Relaxed structures: I4/mcm Fe2B(101) on F-43m ZnSe(110)

4 cells of Fe2B(101) on 3 of ZnSe(110), with [10-1] along [1-1-2]; the film is strained by +4.6% and −3.8% in the plane and −0.4% along its normal. The learned potential PET-MAD placed the film on the substrate, for up to three pairs of terminations. DFT then relaxed up to 6 Å on each side of the interface, with the rest of the substrate held and the rest of the film rigid, and the same atoms of each slab alone.

The interface (28 B, 56 Fe, 30 Se and 30 Zn atoms), relaxed in r2SCAN+rVV10:
144
Lattice="3.9914 5.6447 0 -7.9828 5.6447 0 0 0 43.2" pbc="T T F"
Se -3.995 4.356 6.59
Se -0.003 4.356 6.59
Se -3.995 10.001 6.59
Zn -2 3.236 7.223
Zn 1.991 3.236 7.223
Zn -2 8.88 7.223
Zn -3.991 5.633 8.659
Zn 0.001 5.633 8.659
Zn -3.991 11.277 8.659
Se -5.988 7.052 8.76
Se -1.996 7.052 8.76
Se 1.995 7.052 8.76
Se -3.991 4.252 10.715
Se 0 4.252 10.715
Se -3.991 9.897 10.715
Zn -1.994 2.833 10.758
Zn 1.997 2.833 10.758
Zn -1.994 8.478 10.758
Zn 0 0 12.728
Se -1.996 1.411 12.728
Zn -3.991 5.645 12.728
Zn 0 5.645 12.728
Se -5.987 7.056 12.728
Se -1.996 7.056 12.728
Zn -1.996 2.822 14.724
Zn 1.996 2.822 14.724
Se -3.991 4.234 14.724
Se 0 4.234 14.724
Zn -1.996 8.467 14.724
Se -3.991 9.878 14.724
Zn 0 0 16.72
Se -1.996 1.411 16.72
Zn -3.991 5.645 16.72
Zn 0 5.645 16.72
Se -5.987 7.056 16.72
Se -1.996 7.056 16.72
Zn -1.996 2.822 18.715
Zn 1.996 2.822 18.715
Se -3.991 4.234 18.715
Se 0 4.234 18.715
Zn -1.996 8.467 18.715
Se -3.991 9.878 18.715
Zn -3.967 5.726 20.643
Zn -0.001 0.067 20.652
Se 1.94 6.997 20.681
Se -5.994 7.083 20.7
Se -1.933 7.066 20.721
Zn -0.043 5.528 20.803
Se -3.92 9.788 22.504
Zn 1.908 2.925 22.634
Se -3.833 4.344 22.622
Zn -1.818 8.582 22.614
Zn -1.946 2.677 22.704
Se -0.098 4.249 22.908
Se 2.18 6.654 24.585
Zn -3.929 5.617 24.716
Se -5.693 7.405 24.71
Zn -4.144 10.448 24.759
Se -1.511 8.142 25.106
Zn -1.399 4.125 25.321
Fe 0.432 1.143 26.325
Fe 0.657 5.428 26.302
Fe -3.687 3.836 26.419
Fe -3.641 8.076 26.352
Fe -1.91 6.179 26.736
Fe -1.93 1.96 26.815
B 0.004 3.211 26.791
Fe 2.077 3.275 26.789
Fe -5.918 4.659 26.802
B -0.011 7.392 26.822
B -4.045 10.204 26.822
B -4.024 5.915 26.856
Fe -1.462 4.094 27.974
Fe 2.512 5.47 28.014
Fe -5.466 6.847 28.013
B 0.696 4.194 28.144
B -7.32 5.584 28.145
Fe -1.48 8.274 28.057
B -3.315 2.775 28.189
B -3.323 6.974 28.172
Fe 0.211 2.052 28.527
Fe -3.776 4.865 28.585
Fe 0.212 6.281 28.556
Fe -3.788 9.081 28.553
Fe -1.919 1.971 29.59
Fe 2.063 3.38 29.588
Fe -5.923 4.793 29.595
Fe -1.927 6.206 29.597
B -2.365 4.1 29.973
B 1.612 5.512 29.976
B -6.37 6.924 29.97
B -2.377 8.335 29.997
Fe -0.252 4.224 30.12
Fe 3.736 5.645 30.124
Fe -4.247 7.053 30.14
Fe -0.25 8.457 30.153
Fe 0.203 2.174 31.237
Fe -3.788 4.995 31.245
Fe 0.202 6.4 31.243
Fe -3.792 9.235 31.242
B -1.625 5.185 31.509
B 2.366 6.596 31.509
B -5.616 8.007 31.509
B -1.625 9.418 31.509
Fe -2.152 3.025 31.777
Fe 1.839 4.437 31.777
Fe -6.143 5.848 31.777
Fe -2.152 7.259 31.777
Fe -0.282 4.265 32.857
Fe 3.709 5.676 32.857
Fe -4.273 7.087 32.857
Fe -0.282 8.498 32.857
B -0.809 2.105 33.126
B -4.8 4.928 33.126
B -0.809 6.339 33.126
B -4.8 9.161 33.126
Fe 1.322 2.3 33.394
Fe -2.669 5.122 33.394
Fe 1.322 6.533 33.394
Fe -2.669 9.356 33.394
Fe -2.124 3.065 34.474
Fe 1.867 4.476 34.474
Fe -6.116 5.887 34.474
Fe -2.124 7.298 34.474
B 0.007 3.259 34.743
B -3.984 6.082 34.743
B 0.007 7.493 34.743
B -3.984 10.315 34.743
Fe -0.52 1.1 35.011
Fe -4.511 3.922 35.011
Fe -0.52 5.333 35.011
Fe -4.511 8.156 35.011
Fe 1.35 2.339 36.092
Fe -2.641 5.162 36.092
Fe 1.35 6.573 36.092
Fe -2.641 9.395 36.092
B -3.168 3.002 36.36
B 0.823 4.413 36.36
B -7.16 5.825 36.36
B -3.168 7.236 36.36
Fe -1.037 3.197 36.628
Fe 2.954 4.608 36.628
Fe -5.029 6.019 36.628
Fe -1.037 7.43 36.628

The strained slab of I4/mcm Fe2B(101) alone (28 B and 56 Fe atoms), relaxed in r2SCAN+rVV10:
84
Lattice="3.9914 5.6447 0 -7.9828 5.6447 0 0 0 24" pbc="T T F"
Fe 0.441 1.104 6.909
Fe -3.551 3.926 6.909
Fe 0.441 5.337 6.909
Fe -3.551 8.16 6.909
B -0.035 3.184 7.262
B -4.026 6.007 7.262
B -0.035 7.418 7.262
B -4.026 10.24 7.262
Fe -1.942 1.901 7.353
Fe 2.049 3.312 7.353
Fe -5.934 4.723 7.353
Fe -1.942 6.135 7.353
Fe -1.483 4.061 8.454
Fe 2.509 5.472 8.454
Fe -5.474 6.883 8.454
Fe -1.483 8.294 8.454
B -3.326 2.767 8.691
B 0.666 4.178 8.691
B -7.317 5.59 8.691
B -3.326 7.001 8.691
Fe 0.191 2.055 9.051
Fe -3.8 4.877 9.051
Fe 0.191 6.288 9.051
Fe -3.8 9.111 9.051
Fe -1.934 1.954 10.1
Fe 2.058 3.365 10.1
Fe -5.925 4.776 10.1
Fe -1.934 6.187 10.1
B -2.395 4.068 10.442
B 1.597 5.479 10.442
B -6.386 6.89 10.442
B -2.395 8.301 10.442
Fe -0.276 4.22 10.626
Fe 3.715 5.631 10.626
Fe -4.268 7.042 10.626
Fe -0.276 8.453 10.626
Fe 0.197 2.159 11.732
Fe -3.794 4.981 11.732
Fe 0.197 6.392 11.732
Fe -3.794 9.214 11.732
B -1.636 5.172 12
B 2.355 6.583 12
B -5.627 7.994 12
B -1.636 9.406 12
Fe -2.163 3.013 12.268
Fe 1.829 4.424 12.268
Fe -6.154 5.835 12.268
Fe -2.163 7.246 12.268
Fe -0.293 4.252 13.349
Fe 3.698 5.663 13.349
Fe -4.284 7.074 13.349
Fe -0.293 8.486 13.349
B -0.82 2.093 13.617
B -4.811 4.915 13.617
B -0.82 6.326 13.617
B -4.811 9.149 13.617
Fe 1.311 2.287 13.886
Fe -2.68 5.109 13.886
Fe 1.311 6.521 13.886
Fe -2.68 9.343 13.886
Fe -2.135 3.052 14.966
Fe 1.856 4.463 14.966
Fe -6.127 5.874 14.966
Fe -2.135 7.286 14.966
B -0.004 3.247 15.234
B -3.995 6.069 15.234
B -0.004 7.48 15.234
B -3.995 10.303 15.234
Fe -0.531 1.087 15.503
Fe -4.522 3.91 15.503
Fe -0.531 5.321 15.503
Fe -4.522 8.143 15.503
Fe 1.339 2.326 16.583
Fe -2.652 5.149 16.583
Fe 1.339 6.56 16.583
Fe -2.652 9.382 16.583
B -3.179 2.989 16.851
B 0.812 4.401 16.851
B -7.171 5.812 16.851
B -3.179 7.223 16.851
Fe -1.048 3.184 17.12
Fe 2.943 4.595 17.12
Fe -5.04 6.006 17.12
Fe -1.048 7.418 17.12
